Relaxed structures from a DFT study of these cases:
- methylsilane adsorbed on bare Si(100), with buckled dimers (p(2×2))
- the reaction SiH3Me → SiH2Me* + H* (SiH3Me = methylsilane) on bare Si(100), with buckled dimers (p(2×2))
- the reaction SiH3Me → SiCH5* + H* (SiH3Me = methylsilane) on bare Si(100), with buckled dimers (p(2×2))

They can include metastable forms and reference structures, such as a clean host or a free molecule. Learned potentials proposed many of the starting structures, and made any amorphous part.

A slab (CH22Si57), relaxed in r2SCAN+rVV10 with the first 32 atoms held:
80
Lattice="10.8715 0 0 0 10.8715 0 0 0 27.5" pbc="T T F"
H 0.814 0.798 6.007
H 6.227 0.815 6
H 1.92 1.904 6.007
H 7.338 1.927 6
H 3.515 3.532 6.007
H 8.969 3.509 6
H 4.622 4.638 6.007
H 10.08 4.62 6
H 6.25 6.233 6.007
H 0.791 6.251 6
H 7.356 7.339 6.007
H 1.903 7.362 6
H 3.533 8.945 6
H 8.951 8.968 6.007
H 4.644 10.056 6
H 10.057 10.074 6.007
Si 0 0 6.928
Si 5.436 0 6.928
Si 2.718 2.718 6.928
Si 8.154 2.718 6.928
Si 0 5.436 6.928
Si 5.436 5.436 6.928
Si 2.718 8.154 6.928
Si 8.154 8.154 6.928
Si 4.077 1.359 8.287
Si 9.513 1.359 8.287
Si 1.359 4.077 8.287
Si 6.795 4.077 8.287
Si 4.077 6.795 8.287
Si 9.513 6.795 8.287
Si 1.359 9.513 8.287
Si 6.795 9.513 8.287
Si 8.143 0.011 9.643
Si 5.483 2.67 9.639
Si 10.828 2.764 9.644
Si 2.708 5.445 9.644
Si 8.167 5.427 9.643
Si 0.045 8.108 9.642
Si 5.39 8.199 9.643
Si 2.727 10.862 9.646
Si 1.341 1.385 10.907
Si 4.102 4.052 10.896
Si 6.776 6.816 10.899
Si 9.534 9.492 10.899
Si 6.816 1.337 11.097
Si 9.494 4.101 11.1
Si 1.379 6.774 11.099
Si 4.052 9.531 11.099
Si 10.869 0.002 12.225
Si 2.72 2.724 12.23
Si 5.442 5.435 12.215
Si 8.148 8.162 12.227
Si 5.425 0.006 12.501
Si 8.148 2.727 12.5
Si 0.002 5.439 12.513
Si 2.716 8.147 12.509
Si 9.656 1.369 13.749
Si 4.23 6.763 13.727
Si 4.09 1.525 13.764
Si 1.38 3.93 13.751
Si 6.631 4.067 13.759
Si 9.506 6.951 13.758
Si 6.77 9.362 13.758
Si 1.209 9.516 13.755
Si 2.034 0.704 14.475
Si 7.442 6.127 14.477
Si 8.822 10.192 14.477
Si 3.38 4.778 14.661
Si 0.457 2.266 15.188
Si 5.863 7.691 15.197
Si 10.397 8.632 15.195
Si 5.025 3.133 15.272
H 2.275 7.491 16.202
H 2.995 5.182 16.331
H 10.845 5.443 16.383
Si 2.181 6.295 17.063
C 0.477 5.629 17.333
H 0.506 4.696 17.896
H 10.759 6.364 17.887
H 2.974 6.453 18.304

A slab (CH22Si57), relaxed in r2SCAN+rVV10 with the first 32 atoms held:
80
Lattice="10.8715 0 0 0 10.8715 0 0 0 27.5" pbc="T T F"
H 0.814 0.798 6.007
H 6.227 0.815 6
H 1.92 1.904 6.007
H 7.338 1.927 6
H 3.515 3.532 6.007
H 8.969 3.509 6
H 4.622 4.638 6.007
H 10.08 4.62 6
H 6.25 6.233 6.007
H 0.791 6.251 6
H 7.356 7.339 6.007
H 1.903 7.362 6
H 3.533 8.945 6
H 8.951 8.968 6.007
H 4.644 10.056 6
H 10.057 10.074 6.007
Si 0 0 6.928
Si 5.436 0 6.928
Si 2.718 2.718 6.928
Si 8.154 2.718 6.928
Si 0 5.436 6.928
Si 5.436 5.436 6.928
Si 2.718 8.154 6.928
Si 8.154 8.154 6.928
Si 4.077 1.359 8.287
Si 9.513 1.359 8.287
Si 1.359 4.077 8.287
Si 6.795 4.077 8.287
Si 4.077 6.795 8.287
Si 9.513 6.795 8.287
Si 1.359 9.513 8.287
Si 6.795 9.513 8.287
Si 8.142 0.012 9.643
Si 5.484 2.67 9.637
Si 10.828 2.763 9.646
Si 2.708 5.446 9.644
Si 8.167 5.427 9.643
Si 0.045 8.11 9.642
Si 5.391 8.198 9.645
Si 2.727 10.859 9.644
Si 1.339 1.377 10.905
Si 4.103 4.052 10.892
Si 6.778 6.815 10.903
Si 9.533 9.494 10.899
Si 6.815 1.339 11.098
Si 9.493 4.102 11.101
Si 1.378 6.777 11.097
Si 4.052 9.532 11.101
Si 10.863 0.002 12.231
Si 2.723 2.715 12.216
Si 5.44 5.433 12.215
Si 8.152 8.162 12.23
Si 5.424 0.009 12.503
Si 8.144 2.731 12.503
Si 0.004 5.44 12.509
Si 2.714 8.15 12.51
Si 1.393 3.928 13.725
Si 4.229 6.762 13.724
Si 9.654 1.38 13.756
Si 4.087 1.529 13.765
Si 6.624 4.068 13.764
Si 9.507 6.949 13.762
Si 6.774 9.368 13.756
Si 1.205 9.519 13.763
Si 2.028 0.711 14.477
Si 7.441 6.128 14.476
Si 8.821 10.203 14.486
Si 3.373 4.782 14.671
Si 0.461 2.29 15.183
Si 5.862 7.695 15.19
Si 10.393 8.631 15.208
Si 5.02 3.136 15.284
H 0.594 5.796 16.035
H 2.347 7.557 16.016
H 2.915 5.242 16.297
Si 1.821 6.335 16.653
C 1.805 6.375 18.505
H 1.065 7.109 18.833
H 1.532 5.402 18.915
H 2.779 6.666 18.898

A slab (CH22Si57), relaxed in r2SCAN+rVV10 with the first 32 atoms held:
80
Lattice="10.8715 0 0 0 10.8715 0 0 0 27.5" pbc="T T F"
H 0.814 0.798 6.007
H 6.227 0.815 6
H 1.92 1.904 6.007
H 7.338 1.927 6
H 3.515 3.532 6.007
H 8.969 3.509 6
H 4.622 4.638 6.007
H 10.08 4.62 6
H 6.25 6.233 6.007
H 0.791 6.251 6
H 7.356 7.339 6.007
H 1.903 7.362 6
H 3.533 8.945 6
H 8.951 8.968 6.007
H 4.644 10.056 6
H 10.057 10.074 6.007
Si 0 0 6.928
Si 5.436 0 6.928
Si 2.718 2.718 6.928
Si 8.154 2.718 6.928
Si 0 5.436 6.928
Si 5.436 5.436 6.928
Si 2.718 8.154 6.928
Si 8.154 8.154 6.928
Si 4.077 1.359 8.287
Si 9.513 1.359 8.287
Si 1.359 4.077 8.287
Si 6.795 4.077 8.287
Si 4.077 6.795 8.287
Si 9.513 6.795 8.287
Si 1.359 9.513 8.287
Si 6.795 9.513 8.287
Si 8.144 0.01 9.644
Si 5.481 2.673 9.641
Si 10.828 2.761 9.646
Si 2.705 5.449 9.642
Si 8.161 5.423 9.645
Si 0.048 8.106 9.637
Si 5.392 8.198 9.647
Si 2.732 10.864 9.644
Si 1.344 1.38 10.907
Si 4.097 4.058 10.897
Si 6.774 6.812 10.91
Si 9.539 9.487 10.893
Si 6.814 1.341 11.098
Si 9.487 4.096 11.1
Si 1.379 6.777 11.097
Si 4.058 9.538 11.101
Si 2.721 2.729 12.231
Si 5.425 5.434 12.232
Si 8.159 8.15 12.219
Si 0.01 10.864 12.215
Si 5.44 0.004 12.511
Si 8.151 2.713 12.51
Si 10.856 5.449 12.5
Si 2.707 8.168 12.503
Si 9.667 1.318 13.717
Si 6.831 9.364 13.725
Si 4.071 1.513 13.763
Si 1.337 3.942 13.751
Si 6.639 4.081 13.763
Si 4.215 6.816 13.756
Si 9.521 6.965 13.768
Si 1.189 9.503 13.769
Si 2.009 0.689 14.479
Si 3.375 4.777 14.494
Si 7.461 6.146 14.473
Si 8.809 10.217 14.688
H 6.991 1.46 15.125
Si 0.432 2.261 15.174
Si 4.953 3.198 15.211
Si 5.896 7.72 15.179
Si 10.457 8.565 15.288
H 8.302 10.693 16.272
Si 7.178 0.94 16.486
H 6.038 0.125 16.955
H 8.849 2.552 17.274
C 7.957 2.093 17.705
H 7.246 2.878 17.969
H 8.244 1.56 18.612

A slab (CH22Si57), relaxed in r2SCAN+rVV10 with the first 32 atoms held:
80
Lattice="10.8715 0 0 0 10.8715 0 0 0 27.5" pbc="T T F"
H 0.814 0.798 6.007
H 6.227 0.815 6
H 1.92 1.904 6.007
H 7.338 1.927 6
H 3.515 3.532 6.007
H 8.969 3.509 6
H 4.622 4.638 6.007
H 10.08 4.62 6
H 6.25 6.233 6.007
H 0.791 6.251 6
H 7.356 7.339 6.007
H 1.903 7.362 6
H 3.533 8.945 6
H 8.951 8.968 6.007
H 4.644 10.056 6
H 10.057 10.074 6.007
Si 0 0 6.928
Si 5.436 0 6.928
Si 2.718 2.718 6.928
Si 8.154 2.718 6.928
Si 0 5.436 6.928
Si 5.436 5.436 6.928
Si 2.718 8.154 6.928
Si 8.154 8.154 6.928
Si 4.077 1.359 8.287
Si 9.513 1.359 8.287
Si 1.359 4.077 8.287
Si 6.795 4.077 8.287
Si 4.077 6.795 8.287
Si 9.513 6.795 8.287
Si 1.359 9.513 8.287
Si 6.795 9.513 8.287
Si 8.141 0.013 9.642
Si 5.484 2.67 9.636
Si 10.829 2.762 9.647
Si 2.708 5.446 9.644
Si 8.167 5.429 9.644
Si 0.045 8.109 9.641
Si 5.392 8.198 9.647
Si 2.726 10.858 9.644
Si 1.338 1.374 10.907
Si 4.104 4.052 10.892
Si 6.778 6.816 10.908
Si 9.533 9.493 10.896
Si 6.814 1.34 11.097
Si 9.493 4.103 11.099
Si 1.378 6.776 11.097
Si 4.052 9.533 11.101
Si 2.726 2.71 12.214
Si 5.44 5.433 12.219
Si 8.157 8.165 12.232
Si 10.861 10.869 12.231
Si 5.422 0.011 12.502
Si 8.141 2.734 12.5
Si 0.005 5.44 12.509
Si 2.714 8.15 12.51
Si 9.648 1.38 13.748
Si 1.399 3.923 13.716
Si 4.228 6.761 13.725
Si 4.088 1.531 13.769
Si 6.624 4.069 13.768
Si 9.51 6.952 13.764
Si 6.773 9.372 13.754
Si 1.204 9.517 13.763
Si 2.03 0.708 14.475
Si 7.443 6.129 14.473
Si 8.813 10.213 14.489
Si 3.374 4.781 14.684
H 1.273 6.612 15.14
Si 0.459 2.282 15.171
Si 5.869 7.695 15.185
Si 10.39 8.639 15.215
Si 5.024 3.134 15.291
H 2.903 5.278 16.28
Si 1.781 6.394 16.501
H 2.586 7.528 17.003
H 0.173 4.703 17.254
C 0.605 5.605 17.691
H 10.674 6.308 17.921
H 1.11 5.334 18.619

A slab (CH22Si57), relaxed in r2SCAN+rVV10 with the first 32 atoms held:
80
Lattice="10.8715 0 0 0 10.8715 0 0 0 27.5" pbc="T T F"
H 0.814 0.798 6.007
H 6.227 0.815 6
H 1.92 1.904 6.007
H 7.338 1.927 6
H 3.515 3.532 6.007
H 8.969 3.509 6
H 4.622 4.638 6.007
H 10.08 4.62 6
H 6.25 6.233 6.007
H 0.791 6.251 6
H 7.356 7.339 6.007
H 1.903 7.362 6
H 3.533 8.945 6
H 8.951 8.968 6.007
H 4.644 10.056 6
H 10.057 10.074 6.007
Si 0 0 6.928
Si 5.436 0 6.928
Si 2.718 2.718 6.928
Si 8.154 2.718 6.928
Si 0 5.436 6.928
Si 5.436 5.436 6.928
Si 2.718 8.154 6.928
Si 8.154 8.154 6.928
Si 4.077 1.359 8.287
Si 9.513 1.359 8.287
Si 1.359 4.077 8.287
Si 6.795 4.077 8.287
Si 4.077 6.795 8.287
Si 9.513 6.795 8.287
Si 1.359 9.513 8.287
Si 6.795 9.513 8.287
Si 8.142 0.009 9.645
Si 5.48 2.674 9.645
Si 10.823 2.766 9.637
Si 8.165 5.424 9.643
Si 2.709 5.45 9.643
Si 0.045 8.11 9.646
Si 5.392 8.198 9.642
Si 2.728 10.861 9.644
Si 1.334 1.386 10.892
Si 4.099 4.063 10.903
Si 6.774 6.813 10.9
Si 9.533 9.494 10.908
Si 6.814 1.334 11.101
Si 9.493 4.097 11.099
Si 1.385 6.776 11.102
Si 4.059 9.531 11.098
Si 0.002 0.005 12.221
Si 2.715 2.726 12.21
Si 5.444 5.435 12.235
Si 8.155 8.144 12.229
Si 8.164 2.705 12.503
Si 0.012 5.426 12.503
Si 2.724 8.157 12.513
Si 5.433 10.868 12.509
Si 4.04 1.512 13.717
Si 1.213 9.543 13.732
Si 9.684 1.368 13.768
Si 1.354 3.908 13.763
Si 6.651 4.053 13.758
Si 4.232 6.791 13.768
Si 9.531 6.936 13.755
Si 6.804 9.357 13.76
Si 3.411 4.725 14.48
Si 7.485 6.1 14.488
Si 8.867 10.181 14.477
Si 2.066 0.655 14.673
Si 4.975 3.141 15.188
Si 5.918 7.678 15.208
Si 10.442 8.613 15.185
Si 0.423 2.3 15.279
H 4.796 10.399 15.837
H 2.999 8.727 16.222
H 2.54 0.209 16.298
Si 3.637 9.988 16.649
C 3.897 10.163 18.476
H 4.272 0.288 18.711
H 4.638 9.428 18.797
H 2.974 9.99 19.029

A slab (CH22Si57), relaxed in r2SCAN+rVV10 with the first 32 atoms held:
80
Lattice="10.8715 0 0 0 10.8715 0 0 0 27.5" pbc="T T F"
H 0.814 0.798 6.007
H 6.227 0.815 6
H 1.92 1.904 6.007
H 7.338 1.927 6
H 3.515 3.532 6.007
H 8.969 3.509 6
H 4.622 4.638 6.007
H 10.08 4.62 6
H 6.25 6.233 6.007
H 0.791 6.251 6
H 7.356 7.339 6.007
H 1.903 7.362 6
H 3.533 8.945 6
H 8.951 8.968 6.007
H 4.644 10.056 6
H 10.057 10.074 6.007
Si 0 0 6.928
Si 5.436 0 6.928
Si 2.718 2.718 6.928
Si 8.154 2.718 6.928
Si 0 5.436 6.928
Si 5.436 5.436 6.928
Si 2.718 8.154 6.928
Si 8.154 8.154 6.928
Si 4.077 1.359 8.287
Si 9.513 1.359 8.287
Si 1.359 4.077 8.287
Si 6.795 4.077 8.287
Si 4.077 6.795 8.287
Si 9.513 6.795 8.287
Si 1.359 9.513 8.287
Si 6.795 9.513 8.287
Si 8.143 0.012 9.645
Si 5.478 2.679 9.645
Si 10.825 2.765 9.641
Si 2.706 5.447 9.645
Si 8.171 5.419 9.642
Si 0.039 8.112 9.645
Si 5.394 8.196 9.638
Si 2.727 10.863 9.645
Si 1.334 1.384 10.901
Si 4.098 4.064 10.91
Si 6.779 6.811 10.889
Si 9.526 9.492 10.911
Si 6.82 1.348 11.096
Si 9.497 4.093 11.107
Si 1.37 6.769 11.096
Si 4.06 9.53 11.091
Si 0 0.002 12.23
Si 2.717 2.718 12.23
Si 5.47 5.417 12.218
Si 8.173 8.12 12.218
Si 5.435 0.006 12.49
Si 8.152 2.719 12.519
Si 10.87 5.438 12.519
Si 2.712 8.155 12.49
Si 4.189 6.745 13.713
Si 6.844 9.401 13.713
Si 9.672 1.364 13.771
Si 4.077 1.505 13.753
Si 1.354 3.918 13.771
Si 6.676 4.123 13.759
Si 9.467 6.914 13.758
Si 1.213 9.513 13.753
Si 2.023 0.695 14.495
Si 3.43 4.682 14.494
Si 8.907 10.16 14.495
Si 7.688 5.901 14.938
Si 5.988 7.601 14.985
Si 0.452 2.267 15.23
Si 5.028 3.147 15.184
Si 10.442 8.562 15.184
H 8.049 5.541 16.342
H 4.352 10.478 16.447
H 3.1 9.221 16.459
C 3.976 9.606 16.988
Si 5.301 8.287 17.114
H 4.787 7.096 17.843
H 6.49 8.809 17.841
H 3.656 9.934 17.979

A slab (CH22Si57), relaxed in r2SCAN+rVV10 with the first 32 atoms held:
80
Lattice="10.8715 0 0 0 10.8715 0 0 0 27.5" pbc="T T F"
H 0.814 0.798 6.007
H 6.227 0.815 6
H 1.92 1.904 6.007
H 7.338 1.927 6
H 3.515 3.532 6.007
H 8.969 3.509 6
H 4.622 4.638 6.007
H 10.08 4.62 6
H 6.25 6.233 6.007
H 0.791 6.251 6
H 7.356 7.339 6.007
H 1.903 7.362 6
H 3.533 8.945 6
H 8.951 8.968 6.007
H 4.644 10.056 6
H 10.057 10.074 6.007
Si 0 0 6.928
Si 5.436 0 6.928
Si 2.718 2.718 6.928
Si 8.154 2.718 6.928
Si 0 5.436 6.928
Si 5.436 5.436 6.928
Si 2.718 8.154 6.928
Si 8.154 8.154 6.928
Si 4.077 1.359 8.287
Si 9.513 1.359 8.287
Si 1.359 4.077 8.287
Si 6.795 4.077 8.287
Si 4.077 6.795 8.287
Si 9.513 6.795 8.287
Si 1.359 9.513 8.287
Si 6.795 9.513 8.287
Si 8.134 0.02 9.635
Si 5.478 2.676 9.638
Si 10.83 2.754 9.644
Si 2.715 5.439 9.649
Si 8.166 5.432 9.649
Si 0.049 8.105 9.637
Si 5.4 8.195 9.643
Si 2.721 10.86 9.65
Si 1.344 1.387 10.927
Si 4.106 4.046 10.915
Si 6.767 6.807 10.925
Si 9.527 9.497 10.873
Si 6.809 1.346 11.093
Si 9.499 4.098 11.087
Si 1.382 6.772 11.095
Si 4.059 9.528 11.085
Si 8.17 8.173 12.217
Si 10.848 10.855 12.219
Si 2.711 2.727 12.255
Si 5.426 5.441 12.253
Si 5.41 0.021 12.488
Si 8.134 2.748 12.488
Si 0.034 5.399 12.497
Si 2.758 8.121 12.494
Si 9.653 1.41 13.735
Si 9.478 6.861 13.702
Si 6.754 9.378 13.731
Si 1.292 9.543 13.697
Si 4.099 1.53 13.787
Si 1.447 3.971 13.775
Si 6.621 4.056 13.787
Si 4.188 6.711 13.772
Si 2.037 0.743 14.475
Si 7.406 6.117 14.48
Si 8.718 10.317 14.498
Si 10.371 8.654 14.944
Si 3.259 4.9 14.977
Si 0.453 2.303 15.164
Si 5.854 7.708 15.161
Si 4.977 3.176 15.264
H 2.803 5.358 16.325
Si 10.834 8.267 17.21
H 0.56 6.908 17.308
H 2.091 9.52 17.344
H 0.724 10.573 17.732
H 9.543 8.266 17.949
C 1.132 9.569 17.866
H 1.32 9.415 18.93

A slab (CH22Si57), relaxed in r2SCAN+rVV10 with the first 32 atoms held:
80
Lattice="10.8715 0 0 0 10.8715 0 0 0 27.5" pbc="T T F"
H 0.814 0.798 6.007
H 6.227 0.815 6
H 1.92 1.904 6.007
H 7.338 1.927 6
H 3.515 3.532 6.007
H 8.969 3.509 6
H 4.622 4.638 6.007
H 10.08 4.62 6
H 6.25 6.233 6.007
H 0.791 6.251 6
H 7.356 7.339 6.007
H 1.903 7.362 6
H 3.533 8.945 6
H 8.951 8.968 6.007
H 4.644 10.056 6
H 10.057 10.074 6.007
Si 0 0 6.928
Si 5.436 0 6.928
Si 2.718 2.718 6.928
Si 8.154 2.718 6.928
Si 0 5.436 6.928
Si 5.436 5.436 6.928
Si 2.718 8.154 6.928
Si 8.154 8.154 6.928
Si 4.077 1.359 8.287
Si 9.513 1.359 8.287
Si 1.359 4.077 8.287
Si 6.795 4.077 8.287
Si 4.077 6.795 8.287
Si 9.513 6.795 8.287
Si 1.359 9.513 8.287
Si 6.795 9.513 8.287
Si 8.134 0.02 9.635
Si 5.478 2.676 9.638
Si 10.831 2.754 9.644
Si 2.715 5.438 9.649
Si 8.166 5.432 9.649
Si 0.05 8.104 9.637
Si 5.401 8.195 9.643
Si 2.722 10.86 9.65
Si 1.345 1.388 10.926
Si 4.106 4.046 10.915
Si 6.766 6.807 10.926
Si 9.526 9.497 10.871
Si 6.81 1.346 11.093
Si 9.499 4.096 11.087
Si 1.382 6.771 11.095
Si 4.061 9.528 11.086
Si 8.171 8.173 12.218
Si 10.849 10.855 12.214
Si 2.713 2.726 12.257
Si 5.428 5.439 12.254
Si 5.411 0.021 12.489
Si 8.134 2.746 12.489
Si 0.034 5.397 12.498
Si 2.759 8.119 12.491
Si 9.653 1.405 13.733
Si 9.479 6.861 13.702
Si 6.754 9.376 13.734
Si 1.292 9.543 13.69
Si 4.101 1.531 13.788
Si 1.447 3.968 13.776
Si 6.622 4.055 13.789
Si 4.187 6.708 13.771
Si 2.041 0.739 14.474
Si 7.41 6.115 14.483
Si 8.719 10.313 14.503
Si 10.376 8.65 14.945
Si 3.259 4.898 14.977
Si 0.455 2.296 15.163
Si 5.854 7.705 15.16
Si 4.98 3.174 15.268
H 2.805 5.358 16.326
H 2.379 9.04 17.079
Si 0.049 8.214 17.189
H 0.365 6.763 17.273
H 1.286 10.319 17.629
C 1.513 9.254 17.709
H 9.728 8.483 18.035
H 1.788 9.04 18.743

A slab (CH22Si57, net moment 2 μB), relaxed in r2SCAN+rVV10 with the first 32 atoms held:
80
Lattice="10.8715 0 0 0 10.8715 0 0 0 27.5" pbc="T T F"
H 0.814 0.798 6.007
H 6.227 0.815 6
H 1.92 1.904 6.007
H 7.338 1.927 6
H 3.515 3.532 6.007
H 8.969 3.509 6
H 4.622 4.638 6.007
H 10.08 4.62 6
H 6.25 6.233 6.007
H 0.791 6.251 6
H 7.356 7.339 6.007
H 1.903 7.362 6
H 3.533 8.945 6
H 8.951 8.968 6.007
H 4.644 10.056 6
H 10.057 10.074 6.007
Si 0 0 6.928
Si 5.436 0 6.928
Si 2.718 2.718 6.928
Si 8.154 2.718 6.928
Si 0 5.436 6.928
Si 5.436 5.436 6.928
Si 2.718 8.154 6.928
Si 8.154 8.154 6.928
Si 4.077 1.359 8.287
Si 9.513 1.359 8.287
Si 1.359 4.077 8.287
Si 6.795 4.077 8.287
Si 4.077 6.795 8.287
Si 9.513 6.795 8.287
Si 1.359 9.513 8.287
Si 6.795 9.513 8.287
Si 8.137 0.017 9.64
Si 5.477 2.677 9.638
Si 10.841 2.75 9.646
Si 8.166 5.424 9.646
Si 2.703 5.45 9.644
Si 0.04 8.115 9.64
Si 5.405 8.184 9.646
Si 2.731 10.86 9.647
Si 1.351 1.372 10.929
Si 4.096 4.057 10.897
Si 6.783 6.803 10.929
Si 9.525 9.499 10.894
Si 6.807 1.347 11.094
Si 9.502 4.092 11.084
Si 1.371 6.783 11.096
Si 4.064 9.524 11.083
Si 10.836 0.016 12.227
Si 2.703 2.756 12.236
Si 5.398 5.449 12.234
Si 8.139 8.188 12.229
Si 8.169 2.714 12.489
Si 0.003 5.423 12.496
Si 2.732 8.151 12.493
Si 5.442 10.857 12.49
Si 4.039 1.453 13.727
Si 6.699 4.115 13.726
Si 9.469 6.905 13.718
Si 1.245 9.552 13.712
Si 9.63 1.331 13.756
Si 1.402 3.971 13.762
Si 4.185 6.754 13.759
Si 6.827 9.397 13.758
Si 1.956 0.755 14.487
Si 7.395 6.196 14.493
Si 4.86 3.293 14.908
Si 3.167 4.989 14.942
Si 8.634 10.398 14.863
Si 10.317 8.705 14.981
Si 0.404 2.323 15.156
Si 5.83 7.753 15.155
H 2.832 5.331 16.354
H 0.777 6.77 17.064
Si 0.117 8.103 17.141
H 2.216 9.405 17.261
C 1.291 9.381 17.841
H 0.848 10.378 17.816
H 9.772 7.963 17.987
H 1.55 9.145 18.876
